Relaxed structures from a DFT study of OSiO adsorbed on Ir(211)

They can include metastable forms and reference structures, such as a clean host or a free molecule. Learned potentials proposed many of the starting structures, and made any amorphous part.

A slab (Ir72O2Si), relaxed in rev-vdW-DF2 with the first 36 atoms held:
75
Lattice="10.5678 0 0 -2.1136 10.3543 0 0 0 22.5" pbc="T T F"
Ir 9.511 0.863 6
Ir 7.397 2.589 6
Ir 5.284 4.314 6
Ir 3.17 6.04 6
Ir 1.057 7.766 6
Ir -1.057 9.492 6
Ir 3.523 0 6.788
Ir 1.409 1.726 6.788
Ir -0.705 3.451 6.788
Ir 7.75 5.177 6.788
Ir 5.636 6.903 6.788
Ir 3.523 8.629 6.788
Ir 5.988 0.863 7.575
Ir 3.875 2.589 7.575
Ir 1.761 4.314 7.575
Ir -0.352 6.04 7.575
Ir 8.102 7.766 7.575
Ir 5.988 9.492 7.575
Ir 0 0 8.363
Ir 8.454 1.726 8.363
Ir 6.341 3.451 8.363
Ir 4.227 5.177 8.363
Ir 2.114 6.903 8.363
Ir 0 8.629 8.363
Ir 2.466 0.863 9.151
Ir 0.352 2.589 9.151
Ir 8.806 4.314 9.151
Ir 6.693 6.04 9.151
Ir 4.579 7.766 9.151
Ir 2.466 9.492 9.151
Ir 7.045 0 9.938
Ir 4.932 1.726 9.938
Ir 2.818 3.451 9.938
Ir 0.705 5.177 9.938
Ir -1.409 6.903 9.938
Ir 7.045 8.629 9.938
Ir 9.505 0.839 10.696
Ir 7.385 2.574 10.724
Ir 5.261 4.304 10.696
Ir 3.153 6.024 10.713
Ir 1.046 7.752 10.709
Ir -1.069 9.472 10.713
Ir 1.393 1.702 11.449
Ir 5.617 6.882 11.449
Ir 9.829 3.425 11.482
Ir 7.73 5.138 11.482
Ir 3.501 8.604 11.457
Ir 1.389 10.328 11.457
Ir 5.982 0.855 12.248
Ir 1.768 4.32 12.248
Ir 8.107 7.773 12.248
Ir 3.906 2.581 12.269
Ir -0.352 6.04 12.269
Ir 5.975 9.52 12.269
Ir 0.005 0.008 13.126
Ir 4.234 5.184 13.126
Ir 2.119 6.906 13.14
Ir 0.002 8.634 13.14
Ir 8.478 1.705 13.188
Ir 6.316 3.471 13.188
Ir 2.458 0.846 13.772
Ir 0.383 2.573 13.777
Ir 6.672 6.066 13.777
Ir 4.564 7.755 13.772
Ir 2.433 9.451 13.773
Ir 8.853 4.372 13.866
Ir 2.765 3.387 14.498
Ir 0.723 5.12 14.504
Ir 9.099 6.91 14.504
Ir 6.993 8.564 14.498
Ir 4.805 1.679 14.562
Ir 4.912 10.22 14.562
Si 7.402 2.594 15.128
O 6.475 1.458 15.931
O 8.305 3.699 15.861

A slab (Ir72O2Si), relaxed in rev-vdW-DF2 with the first 36 atoms held:
75
Lattice="10.5678 0 0 -2.1136 10.3543 0 0 0 22.5" pbc="T T F"
Ir 9.511 0.863 6
Ir 7.397 2.589 6
Ir 5.284 4.314 6
Ir 3.17 6.04 6
Ir 1.057 7.766 6
Ir -1.057 9.492 6
Ir 3.523 0 6.788
Ir 1.409 1.726 6.788
Ir -0.705 3.451 6.788
Ir 7.75 5.177 6.788
Ir 5.636 6.903 6.788
Ir 3.523 8.629 6.788
Ir 5.988 0.863 7.575
Ir 3.875 2.589 7.575
Ir 1.761 4.314 7.575
Ir -0.352 6.04 7.575
Ir 8.102 7.766 7.575
Ir 5.988 9.492 7.575
Ir 0 0 8.363
Ir 8.454 1.726 8.363
Ir 6.341 3.451 8.363
Ir 4.227 5.177 8.363
Ir 2.114 6.903 8.363
Ir 0 8.629 8.363
Ir 2.466 0.863 9.151
Ir 0.352 2.589 9.151
Ir 8.806 4.314 9.151
Ir 6.693 6.04 9.151
Ir 4.579 7.766 9.151
Ir 2.466 9.492 9.151
Ir 7.045 0 9.938
Ir 4.932 1.726 9.938
Ir 2.818 3.451 9.938
Ir 0.705 5.177 9.938
Ir -1.409 6.903 9.938
Ir 7.045 8.629 9.938
Ir 9.495 0.84 10.725
Ir 7.386 2.562 10.716
Ir 5.256 4.306 10.683
Ir 3.15 6.025 10.712
Ir 1.05 7.759 10.709
Ir -1.062 9.47 10.71
Ir 1.394 1.703 11.458
Ir 9.835 3.432 11.479
Ir 7.729 5.138 11.475
Ir 5.615 6.876 11.464
Ir 3.5 8.604 11.46
Ir 1.39 10.33 11.457
Ir 8.118 7.762 12.247
Ir 5.975 0.856 12.256
Ir 3.891 2.581 12.267
Ir 1.765 4.331 12.254
Ir -0.345 6.047 12.251
Ir 5.994 9.485 12.253
Ir 8.534 1.714 13.109
Ir 6.315 3.452 13.068
Ir 4.227 5.175 13.116
Ir 2.118 6.908 13.132
Ir 0.001 8.622 13.145
Ir -2.088 10.346 13.125
Ir 2.481 0.854 13.787
Ir 0.388 2.583 13.78
Ir 6.665 6.048 13.785
Ir 4.578 7.754 13.78
Ir 2.455 9.518 13.795
Ir 8.769 4.332 13.936
Ir 2.754 3.413 14.501
Ir 0.66 5.103 14.505
Ir 9.095 6.861 14.506
Ir 7.007 8.545 14.495
Ir 4.855 10.207 14.534
Ir 4.875 1.723 14.592
Si 7.308 2.914 15.229
O 8.13 1.436 15.258
O 5.918 2.701 16.08
